Relaxed structures from a DFT study of Co on W's site at the 1/2⟨111⟩ screw dislocation in W (Im-3m)

They can include metastable forms and reference structures, such as a clean host or a free molecule. Learned potentials proposed many of the starting structures, and made any amorphous part.

The defect in the dipole's cell (CoW692, net moment 2.1 μB), relaxed in PBEsol with the first 510 atoms held:
693
Lattice="27.0911 -24.573 1.3645 27.0911 24.573 -1.3645 0 0 8.1959" pbc="T T T"
W 27.739 21.22 -1.048
W 14.846 12.286 -0.56
W 38.057 12.286 -0.622
W 18.725 10.058 -0.394
W 34.188 10.056 -0.444
W 18.725 14.513 -0.394
W 34.188 14.516 -0.444
W 18.73 5.598 -0.292
W 22.596 7.825 -0.271
W 30.321 7.82 -0.297
W 26.46 10.053 -0.285
W 22.595 12.285 -0.315
W 30.324 12.285 -0.341
W 26.46 14.517 -0.285
W 22.596 16.746 -0.27
W 30.321 16.75 -0.297
W 30.312 3.35 -0.165
W 26.457 5.587 -0.202
W 26.457 18.983 -0.201
W 30.312 21.222 -0.164
W 18.73 1.13 -0.056
W 9.648 3.382 -0.082
W 22.593 3.359 -0.137
W 44.512 5.593 -0.102
W 26.447 1.117 -0.048
W 26.448 23.455 -0.047
W 40.648 3.377 0.072
W 9.663 7.834 0.073
W 18.719 -3.354 0.215
W 34.16 -3.37 0.227
W 14.889 -1.138 0.218
W 38.027 -1.144 0.23
W 40.638 7.83 0.151
W 47.11 -3.366 0.29
W 13.558 5.616 0.33
W 13.552 10.061 0.293
W 4.501 -1.111 0.377
W 43.255 -1.134 0.372
W 50.966 -1.122 0.412
W 36.764 5.599 0.416
W 36.767 10.057 0.356
W 36.767 14.515 0.355
W 14.84 -5.6 0.491
W 8.349 1.134 0.536
W 47.103 1.11 0.531
W 17.436 7.83 0.506
W 32.897 7.823 0.546
W 17.432 12.285 0.46
W 32.9 12.285 0.502
W 32.897 16.749 0.546
W 38.052 -10.062 0.614
W 38.046 -5.617 0.577
W 21.306 10.056 0.584
W 29.036 10.053 0.603
W 25.172 12.285 0.616
W 21.306 14.514 0.584
W 29.035 14.518 0.603
W 13.577 1.143 0.677
W 36.715 1.137 0.689
W 17.444 3.369 0.681
W 32.885 3.353 0.693
W 21.307 5.595 0.679
W 29.031 5.586 0.688
W 25.172 7.822 0.658
W 25.172 16.748 0.659
W 21.307 18.976 0.68
W 29.031 18.985 0.689
W 10.966 -7.831 0.756
W 41.941 -7.835 0.835
W 10.956 -3.378 0.835
W 25.167 3.355 0.781
W 43.236 3.365 0.773
W 25.166 21.217 0.783
W 21.302 1.125 0.865
W 29.02 1.113 0.852
W 8.365 5.604 0.854
W 43.219 7.826 0.924
W 7.092 -5.594 1.009
W 41.956 -3.383 0.989
W 17.446 -1.116 1.026
W 25.157 -1.118 0.955
W 32.874 -1.131 0.963
W 45.821 -5.601 1.074
W 39.346 1.143 1.141
W 12.257 3.415 1.137
W 39.347 5.603 1.138
W 12.257 7.837 1.137
W 39.348 10.059 1.138
W 49.684 -3.36 1.23
W 7.067 -1.116 1.246
W 17.422 -5.593 1.263
W 36.739 -3.383 1.285
W 45.821 -1.131 1.311
W 16.141 10.059 1.327
W 35.477 12.286 1.317
W 16.141 14.512 1.328
W 36.754 -7.834 1.438
W 13.556 -3.378 1.437
W 3.211 1.126 1.408
W 49.675 1.114 1.422
W 16.149 5.603 1.419
W 35.477 7.826 1.351
W 35.476 16.746 1.351
W 13.547 -12.287 1.528
W 13.547 -7.831 1.515
W 35.459 3.365 1.501
W 20.017 7.828 1.501
W 23.884 10.054 1.53
W 31.611 10.053 1.461
W 20.015 12.285 1.454
W 27.748 12.285 1.518
W 23.884 14.516 1.531
W 31.611 14.518 1.461
W 20.017 16.743 1.502
W 10.935 1.141 1.594
W 41.98 1.137 1.584
W 7.069 3.37 1.591
W 45.81 3.354 1.582
W 23.882 5.591 1.617
W 31.605 5.588 1.551
W 27.747 7.82 1.56
W 27.747 16.75 1.561
W 23.882 18.98 1.618
W 31.605 18.983 1.552
W 40.643 -10.062 1.658
W 40.648 -5.617 1.696
W 16.163 1.133 1.737
W 31.592 1.111 1.744
W 20.019 3.365 1.655
W 27.739 3.351 1.683
W 27.739 21.22 1.684
W 9.673 -5.6 1.781
W 23.876 1.121 1.778
W 27.728 -23.452 1.859
W 44.527 -7.831 1.871
W 20.012 -1.111 1.896
W 27.729 -1.121 1.861
W 35.441 -1.134 1.903
W 10.956 5.617 1.943
W 41.931 5.599 1.859
W 41.928 10.058 1.919
W 44.535 -3.37 2.048
W 40.669 -1.142 2.046
W 5.793 -3.355 2.058
W 16.145 -3.365 2.138
W 9.624 -1.138 2.056
W 38.057 7.83 2.124
W 38.057 12.286 2.11
W 35.455 -5.603 2.22
W 1.929 -1.114 2.218
W 48.393 -1.127 2.232
W 38.048 3.378 2.202
W 14.85 7.834 2.201
W 14.846 12.286 2.172
W 16.128 -7.826 2.288
W 5.783 1.13 2.329
W 52.247 1.117 2.321
W 18.725 10.058 2.338
W 34.188 10.056 2.288
W 18.725 14.513 2.338
W 34.188 14.516 2.288
W 44.537 1.116 2.394
W 14.865 3.382 2.354
W 18.73 5.598 2.44
W 34.182 5.592 2.377
W 30.321 7.82 2.435
W 26.46 10.053 2.447
W 22.595 12.285 2.417
W 30.324 12.285 2.391
W 26.46 14.517 2.447
W 30.321 16.75 2.435
W 39.348 -12.287 2.501
W 12.256 -10.059 2.502
W 39.347 -7.838 2.502
W 12.257 -5.603 2.502
W 39.347 -3.416 2.502
W 12.258 -1.144 2.499
W 26.457 5.587 2.53
W 22.596 7.825 2.461
W 22.596 16.746 2.462
W 26.457 18.983 2.531
W 34.158 1.115 2.613
W 9.648 3.382 2.65
W 22.593 3.359 2.595
W 30.312 3.35 2.567
W 44.512 5.593 2.63
W 30.312 21.222 2.568
W 18.73 1.13 2.676
W 26.447 1.117 2.684
W 26.448 23.455 2.685
W 43.239 -5.604 2.786
W 22.584 -1.114 2.787
W 30.302 -1.126 2.774
W 40.648 3.377 2.804
W 9.663 7.834 2.805
W 8.368 -3.366 2.867
W 18.719 -3.354 2.947
W 40.638 7.83 2.883
W 34.16 -3.37 2.959
W 47.11 -3.366 3.022
W 14.889 -1.138 2.95
W 38.027 -1.144 2.962
W 13.552 10.061 3.025
W 4.501 -1.111 3.109
W 43.255 -1.134 3.104
W 50.966 -1.122 3.144
W 13.558 5.616 3.062
W 36.764 5.599 3.148
W 36.767 10.057 3.088
W 36.767 14.515 3.087
W 14.84 -5.6 3.223
W 17.436 7.83 3.238
W 17.432 12.285 3.192
W 32.9 12.285 3.234
W 38.052 -14.512 3.345
W 14.837 -10.058 3.283
W 38.052 -10.062 3.346
W 38.046 -5.617 3.309
W 8.349 1.134 3.268
W 47.103 1.11 3.263
W 32.897 7.823 3.278
W 21.306 10.056 3.316
W 29.036 10.053 3.335
W 25.172 12.285 3.348
W 21.306 14.514 3.316
W 29.035 14.518 3.335
W 32.897 16.749 3.278
W 13.577 1.143 3.409
W 36.715 1.138 3.421
W 17.444 3.369 3.413
W 32.885 3.353 3.425
W 21.307 5.595 3.411
W 29.031 5.586 3.42
W 25.172 7.822 3.39
W 25.172 16.748 3.391
W 21.307 18.976 3.412
W 29.031 18.985 3.421
W 10.966 -7.831 3.488
W 25.167 3.355 3.513
W 43.236 3.365 3.505
W 25.166 21.217 3.515
W 41.941 -7.835 3.567
W 10.956 -3.378 3.567
W 21.302 1.125 3.597
W 29.02 1.113 3.584
W 8.365 5.604 3.586
W 7.092 -5.594 3.741
W 41.956 -3.383 3.721
W 25.157 -1.118 3.687
W 32.874 -1.131 3.695
W 43.219 7.826 3.656
W 45.821 -5.601 3.806
W 17.446 -1.116 3.758
W 39.346 1.143 3.873
W 12.257 3.415 3.869
W 39.347 5.603 3.87
W 12.257 7.837 3.869
W 39.348 10.059 3.87
W 17.422 -5.593 3.995
W 36.739 -3.383 4.017
W 49.684 -3.36 3.962
W 7.067 -1.116 3.978
W 45.821 -1.131 4.042
W 35.477 12.286 4.049
W 3.211 1.126 4.14
W 35.477 7.826 4.083
W 16.141 10.059 4.059
W 16.141 14.512 4.06
W 35.476 16.746 4.083
W 13.547 -7.831 4.247
W 36.754 -7.834 4.17
W 13.556 -3.378 4.169
W 49.675 1.114 4.154
W 35.459 3.365 4.233
W 16.149 5.603 4.151
W 20.017 7.828 4.233
W 31.611 10.053 4.193
W 20.015 12.285 4.186
W 31.611 14.518 4.193
W 20.017 16.743 4.234
W 13.547 -12.287 4.26
W 10.935 1.141 4.326
W 41.98 1.137 4.316
W 7.069 3.37 4.323
W 45.811 3.354 4.314
W 23.882 5.591 4.349
W 31.605 5.588 4.283
W 27.747 7.82 4.292
W 23.884 10.054 4.262
W 27.748 12.285 4.25
W 23.884 14.516 4.263
W 27.747 16.75 4.293
W 31.605 18.983 4.283
W 40.643 -10.062 4.39
W 40.648 -5.617 4.428
W 20.019 3.365 4.387
W 27.739 3.351 4.415
W 23.882 18.98 4.35
W 27.739 21.22 4.416
W 9.673 -5.6 4.513
W 16.163 1.133 4.469
W 23.876 1.121 4.51
W 31.592 1.111 4.475
W 27.728 -23.452 4.591
W 44.527 -7.831 4.603
W 20.012 -1.111 4.628
W 27.729 -1.121 4.593
W 35.441 -1.134 4.635
W 41.931 5.599 4.591
W 10.956 5.617 4.675
W 41.928 10.058 4.651
W 5.793 -3.355 4.79
W 44.535 -3.37 4.78
W 9.624 -1.138 4.788
W 40.669 -1.142 4.778
W 38.057 12.286 4.842
W 16.145 -3.365 4.87
W 38.048 3.378 4.934
W 14.85 7.834 4.933
W 38.057 7.83 4.856
W 14.846 12.286 4.904
W 16.128 -7.827 5.02
W 35.455 -5.603 4.952
W 1.929 -1.114 4.95
W 48.393 -1.127 4.964
W 34.188 10.056 5.02
W 34.188 14.516 5.02
W 5.783 1.13 5.061
W 44.537 1.116 5.126
W 52.247 1.117 5.053
W 14.865 3.382 5.086
W 34.182 5.592 5.109
W 18.725 10.058 5.07
W 22.595 12.285 5.149
W 30.324 12.285 5.123
W 18.725 14.513 5.07
W 39.348 -12.287 5.233
W 12.256 -10.059 5.234
W 39.347 -7.838 5.234
W 12.257 -5.603 5.234
W 39.347 -3.416 5.234
W 12.258 -1.144 5.231
W 18.73 5.598 5.172
W 22.596 7.825 5.193
W 30.321 7.82 5.167
W 26.46 10.053 5.179
W 26.46 14.517 5.179
W 22.596 16.746 5.194
W 30.321 16.75 5.167
W 34.158 1.115 5.345
W 22.593 3.359 5.327
W 30.312 3.35 5.299
W 26.457 5.587 5.262
W 26.457 18.983 5.263
W 30.312 21.222 5.3
W 18.73 1.13 5.408
W 26.447 1.117 5.416
W 9.648 3.382 5.382
W 44.512 5.593 5.362
W 26.448 23.455 5.417
W 43.239 -5.604 5.518
W 22.584 -1.114 5.519
W 30.302 -1.126 5.506
W 40.648 3.377 5.536
W 9.663 7.834 5.537
W 8.368 -3.366 5.599
W 40.638 7.83 5.615
W 18.719 -3.354 5.679
W 34.16 -3.37 5.691
W 14.889 -1.138 5.682
W 38.027 -1.144 5.694
W 47.11 -3.366 5.754
W 4.501 -1.111 5.841
W 43.255 -1.134 5.836
W 13.558 5.616 5.794
W 13.552 10.061 5.757
W 36.767 10.057 5.819
W 36.767 14.515 5.819
W 50.966 -1.122 5.876
W 36.764 5.599 5.88
W 17.432 12.285 5.924
W 14.837 -10.058 6.015
W 14.84 -5.6 5.955
W 38.046 -5.617 6.041
W 8.349 1.134 6
W 47.103 1.11 5.995
W 17.436 7.83 5.97
W 32.897 7.823 6.01
W 21.306 10.056 6.048
W 32.9 12.285 5.966
W 21.306 14.514 6.048
W 32.897 16.749 6.01
W 38.052 -14.512 6.077
W 38.052 -10.062 6.078
W 13.577 1.143 6.141
W 17.444 3.369 6.145
W 21.307 5.595 6.143
W 25.172 7.822 6.122
W 29.036 10.053 6.067
W 25.172 12.285 6.08
W 29.035 14.518 6.067
W 25.172 16.748 6.123
W 21.307 18.976 6.144
W 10.966 -7.831 6.22
W 36.715 1.138 6.153
W 25.167 3.355 6.245
W 32.885 3.353 6.157
W 43.236 3.365 6.237
W 29.031 5.586 6.152
W 29.031 18.985 6.153
W 25.166 21.217 6.247
W 41.941 -7.835 6.299
W 10.956 -3.378 6.299
W 21.302 1.125 6.329
W 29.02 1.113 6.316
W 8.365 5.604 6.318
W 25.157 -1.118 6.419
W 32.874 -1.131 6.427
W 43.219 7.826 6.388
W 7.092 -5.594 6.473
W 45.821 -5.601 6.538
W 41.956 -3.383 6.453
W 17.446 -1.116 6.49
W 39.346 1.143 6.604
W 12.257 3.415 6.601
W 39.347 5.603 6.602
W 12.257 7.837 6.601
W 39.348 10.059 6.602
W 17.422 -5.593 6.727
W 36.739 -3.383 6.749
W 49.684 -3.36 6.693
W 7.067 -1.116 6.71
W 45.821 -1.131 6.774
W 35.477 7.826 6.815
W 16.141 10.059 6.791
W 35.477 12.286 6.781
W 16.141 14.512 6.792
W 35.476 16.746 6.815
W 36.754 -7.834 6.902
W 13.556 -3.378 6.901
W 3.211 1.126 6.872
W 49.675 1.114 6.886
W 16.149 5.603 6.883
W 31.611 10.053 6.925
W 20.015 12.285 6.918
W 31.611 14.518 6.926
W 13.547 -12.287 6.992
W 13.547 -7.831 6.979
W 41.98 1.137 7.048
W 35.459 3.365 6.965
W 45.81 3.354 7.046
W 31.605 5.588 7.015
W 20.017 7.828 6.965
W 27.747 7.82 7.024
W 23.884 10.054 6.994
W 27.748 12.285 6.982
W 23.884 14.516 6.995
W 20.017 16.743 6.966
W 27.747 16.75 7.025
W 31.605 18.983 7.016
W 40.643 -10.062 7.122
W 10.935 1.141 7.058
W 7.069 3.37 7.055
W 20.019 3.365 7.119
W 27.739 3.351 7.147
W 23.882 5.591 7.081
W 23.882 18.98 7.082
W 9.673 -5.6 7.245
W 40.648 -5.617 7.16
W 16.163 1.133 7.201
W 23.876 1.121 7.242
W 31.592 1.111 7.208
W 27.728 -23.452 7.323
W 44.527 -7.831 7.335
W 27.729 -1.121 7.325
W 41.931 5.599 7.323
W 20.012 -1.111 7.36
W 35.441 -1.134 7.367
W 10.956 5.617 7.407
W 41.928 10.058 7.383
W 5.793 -3.355 7.522
W 44.535 -3.37 7.512
W 9.624 -1.138 7.52
W 40.669 -1.142 7.51
W 16.145 -3.365 7.602
W 38.057 7.83 7.588
W 35.455 -5.603 7.684
W 1.929 -1.114 7.682
W 48.393 -1.127 7.696
W 38.048 3.378 7.666
W 14.85 7.834 7.665
W 16.128 -7.827 7.752
W 5.783 1.13 7.793
W 52.247 1.117 7.785
W 14.865 3.382 7.819
W 34.182 5.592 7.841
W 44.537 1.116 7.858
W 39.348 -12.287 7.966
W 12.256 -10.059 7.966
W 39.347 -7.838 7.966
W 12.257 -5.603 7.966
W 39.347 -3.416 7.966
W 12.258 -1.144 7.963
W 34.158 1.115 8.077
W 43.239 -5.604 8.25
W 30.302 -1.126 8.238
W 8.368 -3.366 8.331
W 22.584 -1.114 8.251
W 14.837 -10.058 8.748
W 38.052 -14.512 8.809
W 4.493 3.367 0.618
W 47.091 5.591 0.723
W 29.011 -3.361 1.044
W 25.148 -18.98 1.108
W 25.148 -5.592 1.109
W 21.293 -3.353 1.072
W 32.873 -18.972 1.198
W 21.287 -16.748 1.204
W 29.006 -16.743 1.177
W 25.157 -14.493 1.207
W 21.286 -12.286 1.249
W 28.978 -12.286 1.24
W 25.157 -10.079 1.208
W 21.287 -7.824 1.204
W 29.006 -7.829 1.178
W 32.873 -5.6 1.199
W 32.874 -14.512 1.301
W 32.875 -10.06 1.301
W 17.417 -14.516 1.35
W 17.418 -10.057 1.35
W 36.757 -12.287 1.467
W 23.866 -21.218 1.955
W 27.72 -18.975 2.022
W 27.721 -5.596 2.023
W 23.866 -3.354 1.956
W 31.584 -3.367 1.985
W 23.86 -16.746 2.077
W 31.583 -16.74 2.138
W 27.713 -14.507 2.113
W 23.869 -12.286 2.125
W 27.713 -10.065 2.114
W 23.86 -7.826 2.078
W 31.583 -7.832 2.139
W 20 -5.59 2.088
W 19.998 -14.517 2.178
W 31.584 -12.286 2.185
W 19.999 -10.055 2.178
W 35.462 -14.513 2.311
W 16.129 -12.286 2.322
W 35.462 -10.06 2.312
W 48.384 3.353 2.438
W 26.438 -21.215 2.856
W 26.438 -3.357 2.858
W 22.575 -18.983 2.951
W 30.295 -18.974 2.959
W 26.432 -16.739 2.979
W 22.578 -14.513 3.036
Co 26.438 -12.286 3.023
W 22.578 -10.058 3.036
W 26.433 -7.833 2.98
W 22.575 -5.589 2.952
W 30.296 -5.598 2.959
W 18.709 -16.749 3.093
W 34.166 -16.741 3.133
W 30.289 -14.51 3.055
W 18.708 -12.286 3.136
W 30.289 -10.062 3.055
W 18.709 -7.824 3.093
W 34.166 -7.832 3.134
W 34.17 -12.286 3.18
W 4.493 3.367 3.35
W 47.091 5.59 3.455
W 29.01 -21.211 3.775
W 25.149 -18.979 3.839
W 25.148 -5.593 3.84
W 21.293 -3.353 3.804
W 29.01 -3.361 3.776
W 32.873 -18.971 3.93
W 21.287 -16.747 3.935
W 29.006 -16.742 3.91
W 25.15 -14.506 3.919
W 25.15 -10.065 3.919
W 21.287 -7.825 3.936
W 29.006 -7.83 3.911
W 32.873 -5.601 3.931
W 32.874 -14.512 4.032
W 21.286 -12.286 3.981
W 28.998 -12.286 3.95
W 32.874 -10.06 4.033
W 17.418 -14.516 4.082
W 17.419 -10.057 4.082
W 36.757 -12.287 4.199
W 23.866 -21.219 4.687
W 23.865 -3.353 4.688
W 31.584 -3.367 4.716
W 27.721 -18.976 4.753
W 23.86 -16.746 4.81
W 27.705 -14.491 4.824
W 23.885 -12.286 4.837
W 27.705 -10.08 4.824
W 23.86 -7.825 4.811
W 20 -5.589 4.82
W 27.721 -5.596 4.754
W 31.583 -16.741 4.869
W 19.997 -14.517 4.909
W 31.586 -12.286 4.918
W 19.997 -10.056 4.91
W 31.583 -7.831 4.87
W 35.462 -14.513 5.043
W 35.463 -10.061 5.044
W 16.129 -12.286 5.054
W 48.384 3.352 5.17
W 26.438 -21.215 5.588
W 26.438 -3.358 5.59
W 22.576 -18.982 5.682
W 30.295 -18.974 5.691
W 26.433 -16.743 5.711
W 26.433 -12.285 5.747
W 26.433 -7.828 5.712
W 22.576 -5.591 5.683
W 30.295 -5.598 5.692
W 18.709 -16.748 5.825
W 22.573 -14.515 5.767
W 30.292 -14.512 5.787
W 22.573 -10.057 5.768
W 30.293 -10.059 5.787
W 18.709 -7.825 5.825
W 34.166 -16.741 5.865
W 18.708 -12.286 5.869
W 34.167 -12.286 5.911
W 34.166 -7.832 5.865
W 4.493 3.367 6.082
W 47.092 5.591 6.187
W 29.01 -21.211 6.507
W 21.293 -3.353 6.536
W 29.01 -3.362 6.509
W 25.148 -18.98 6.571
W 29.002 -16.736 6.638
W 29.002 -7.836 6.639
W 25.147 -5.591 6.572
W 32.873 -18.971 6.662
W 21.286 -16.749 6.667
W 25.148 -14.51 6.651
W 21.293 -12.286 6.709
W 29.002 -12.286 6.683
W 25.148 -10.061 6.652
W 21.286 -7.823 6.668
W 32.872 -5.601 6.664
W 17.418 -14.516 6.815
W 32.876 -14.512 6.765
W 17.419 -10.057 6.815
W 32.876 -10.06 6.765
W 36.757 -12.287 6.931
W 23.866 -21.218 7.419
W 23.866 -3.354 7.42
W 31.584 -3.367 7.448
W 27.722 -18.977 7.485
W 23.863 -16.74 7.545
W 23.863 -7.832 7.546
W 27.722 -5.595 7.486
W 31.584 -16.742 7.601
W 19.996 -14.517 7.642
W 27.716 -14.51 7.576
W 23.864 -12.286 7.589
W 19.997 -10.056 7.642
W 27.716 -10.061 7.577
W 31.584 -7.83 7.602
W 20 -5.59 7.552
W 31.577 -12.286 7.653
W 35.461 -14.513 7.775
W 16.129 -12.286 7.786
W 35.461 -10.061 7.775
W 48.384 3.352 7.903
W 26.438 -21.215 8.321
W 26.438 -3.358 8.322
W 22.575 -18.983 8.414
W 30.294 -18.972 8.423
W 26.432 -16.743 8.444
W 26.432 -7.828 8.445
W 22.575 -5.589 8.415
W 30.294 -5.6 8.424
W 22.574 -14.516 8.5
W 30.293 -14.512 8.519
W 26.432 -12.285 8.495
W 22.574 -10.056 8.5
W 30.293 -10.06 8.52
W 18.709 -16.748 8.557
W 34.166 -16.741 8.597
W 18.709 -12.286 8.601
W 34.169 -12.286 8.643
W 18.709 -7.825 8.557
W 34.166 -7.832 8.598
W 29.011 -21.212 9.238

The defect in the perfect supercell (CoW215, net moment 2.1 μB), relaxed in PBEsol with the first 36 atoms held:
216
Lattice="20.6059 0 -0.9107 11.5908 20.0759 0 0 0 8.1959" pbc="T T T"
W 7.727 8.923 0
W 11.591 11.153 0
W 23.182 13.384 0
W 19.318 15.615 0
W 10.303 8.923 0.911
W 6.439 11.153 0.911
W 18.03 13.384 0.911
W 21.894 15.615 0.911
W 9.015 6.692 1.821
W 9.015 11.153 1.821
W 20.606 13.384 1.821
W 20.606 17.845 1.821
W 7.727 8.923 2.732
W 11.591 11.153 2.732
W 23.182 13.384 2.732
W 19.318 15.615 2.732
W 10.303 8.923 3.643
W 6.439 11.153 3.643
W 18.03 13.384 3.643
W 21.894 15.615 3.643
W 9.015 6.692 4.553
W 9.015 11.153 4.553
W 20.606 13.384 4.553
W 20.606 17.845 4.553
W 7.727 8.923 5.464
W 11.591 11.153 5.464
W 23.182 13.384 5.464
W 19.318 15.615 5.464
W 10.303 8.923 6.375
W 6.439 11.153 6.375
W 18.03 13.384 6.375
W 21.894 15.615 6.375
W 9.015 6.692 7.285
W 9.015 11.153 7.285
W 20.606 13.384 7.285
W 20.606 17.845 7.285
W 20.599 0.011 -0.906
W 7.726 0 0
W 15.463 0.006 0
W 3.859 2.231 -0.001
W 11.594 2.231 -0.001
Co 19.318 2.231 -0.001
W 7.726 4.461 0
W 15.463 4.457 0
W 23.173 4.457 0
W 3.86 6.688 0
W 11.592 6.691 0
W 19.318 6.681 -0.001
W 15.456 8.92 0
W 23.18 8.921 -0.001
W 19.318 11.151 0
W 7.728 13.386 0
W 15.453 13.385 0
W 11.59 15.62 0
W 27.047 15.617 0.001
W 15.45 17.849 0
W 23.183 17.847 0
W 30.909 17.857 0
W 2.567 0.005 0.911
W 10.304 0.001 0.91
W 18.036 0.015 0.906
W 6.436 2.231 0.911
W 14.171 2.231 0.911
W 21.88 2.232 0.906
W 10.304 4.461 0.91
W 18.037 4.452 0.906
W 6.438 6.691 0.91
W 14.17 6.689 0.91
W 21.891 6.687 0.911
W 18.031 8.918 0.91
W 14.167 11.153 0.91
W 21.893 11.152 0.911
W 10.303 13.386 0.911
W 25.759 13.386 0.91
W 14.165 15.618 0.91
W 29.622 15.62 0.91
W 18.028 17.847 0.91
W 25.761 17.849 0.91
W 5.147 0.002 1.821
W 12.883 0.002 1.821
W 20.591 0.027 1.804
W 9.015 2.231 1.821
W 16.77 2.232 1.805
W 20.592 4.438 1.805
W 5.147 4.46 1.821
W 12.883 4.46 1.821
W 16.744 6.688 1.82
W 5.15 8.921 1.821
W 12.879 8.922 1.821
W 20.605 8.918 1.82
W 16.742 11.152 1.821
W 24.469 11.152 1.822
W 12.878 13.386 1.821
W 16.741 15.616 1.821
W 24.47 15.616 1.822
W 12.875 17.85 1.822
W 28.335 17.85 1.821
W 7.727 0 2.732
W 15.459 0.005 2.731
W 3.859 2.231 2.731
W 11.593 2.231 2.732
W 19.317 2.232 2.722
W 7.726 4.461 2.732
W 15.459 4.458 2.732
W 23.177 4.459 2.731
W 3.861 6.689 2.731
W 11.593 6.691 2.732
W 19.318 6.687 2.732
W 15.456 8.919 2.733
W 23.18 8.921 2.732
W 19.318 11.151 2.732
W 7.727 13.385 2.732
W 15.454 13.385 2.732
W 11.59 15.62 2.731
W 27.048 15.619 2.733
W 15.451 17.849 2.732
W 23.184 17.847 2.732
W 30.909 17.853 2.732
W 2.571 0.003 3.642
W 10.305 0.001 3.643
W 18.034 0.008 3.639
W 6.436 2.231 3.642
W 14.177 2.231 3.64
W 21.887 2.231 3.638
W 10.304 4.461 3.642
W 18.034 4.455 3.638
W 6.438 6.691 3.642
W 14.169 6.691 3.643
W 21.889 6.682 3.639
W 18.031 8.919 3.642
W 14.167 11.152 3.643
W 21.892 11.151 3.643
W 10.303 13.387 3.643
W 25.758 13.386 3.642
W 14.164 15.617 3.642
W 18.029 17.847 3.642
W 25.76 17.848 3.643
W 12.873 17.857 4.549
W 5.148 0.002 4.553
W 12.882 0.002 4.553
W 20.602 0.008 4.558
W 9.015 2.231 4.553
W 16.75 2.232 4.557
W 5.148 4.459 4.553
W 12.882 4.46 4.553
W 20.602 4.455 4.556
W 16.748 6.682 4.557
W 5.15 8.92 4.553
W 12.88 8.921 4.553
W 20.606 8.92 4.553
W 16.743 11.152 4.553
W 24.469 11.152 4.554
W 12.878 13.386 4.553
W 9.015 15.618 4.553
W 16.741 15.617 4.553
W 24.471 15.617 4.553
W 28.338 17.857 4.556
W 7.726 0.001 5.464
W 15.459 0.003 5.464
W 3.853 2.231 5.466
W 11.594 2.231 5.464
W 19.319 2.232 5.473
W 7.726 4.461 5.463
W 15.459 4.46 5.464
W 23.177 4.458 5.464
W 3.861 6.69 5.464
W 11.592 6.691 5.464
W 19.318 6.686 5.463
W 15.456 8.921 5.464
W 23.18 8.918 5.463
W 19.318 11.151 5.464
W 7.729 13.387 5.464
W 15.454 13.386 5.464
W 11.59 15.619 5.464
W 27.047 15.617 5.464
W 15.452 17.847 5.464
W 23.184 17.847 5.464
W 30.909 17.852 5.464
W 2.571 0.004 6.375
W 10.304 0.001 6.374
W 18.044 0.025 6.39
W 6.437 2.231 6.374
W 14.172 2.231 6.375
W 21.866 2.231 6.39
W 18.045 4.436 6.391
W 10.304 4.461 6.374
W 6.437 6.691 6.375
W 14.17 6.689 6.375
W 21.892 6.688 6.374
W 18.031 8.918 6.375
W 14.167 11.153 6.375
W 21.894 11.152 6.374
W 10.303 13.386 6.375
W 25.758 13.385 6.374
W 14.164 15.619 6.374
W 29.622 15.62 6.375
W 18.028 17.847 6.374
W 25.761 17.849 6.375
W 5.147 0.002 7.285
W 12.883 0.002 7.285
W 9.015 2.231 7.285
W 16.756 2.231 7.289
W 20.6 4.449 7.29
W 5.148 4.46 7.285
W 12.883 4.46 7.285
W 16.745 6.688 7.284
W 5.151 8.922 7.285
W 12.88 8.921 7.285
W 20.605 8.918 7.286
W 16.743 11.152 7.285
W 24.468 11.151 7.286
W 12.879 13.386 7.285
W 16.741 15.615 7.285
W 24.471 15.617 7.285
W 12.876 17.851 7.286
W 28.336 17.852 7.285
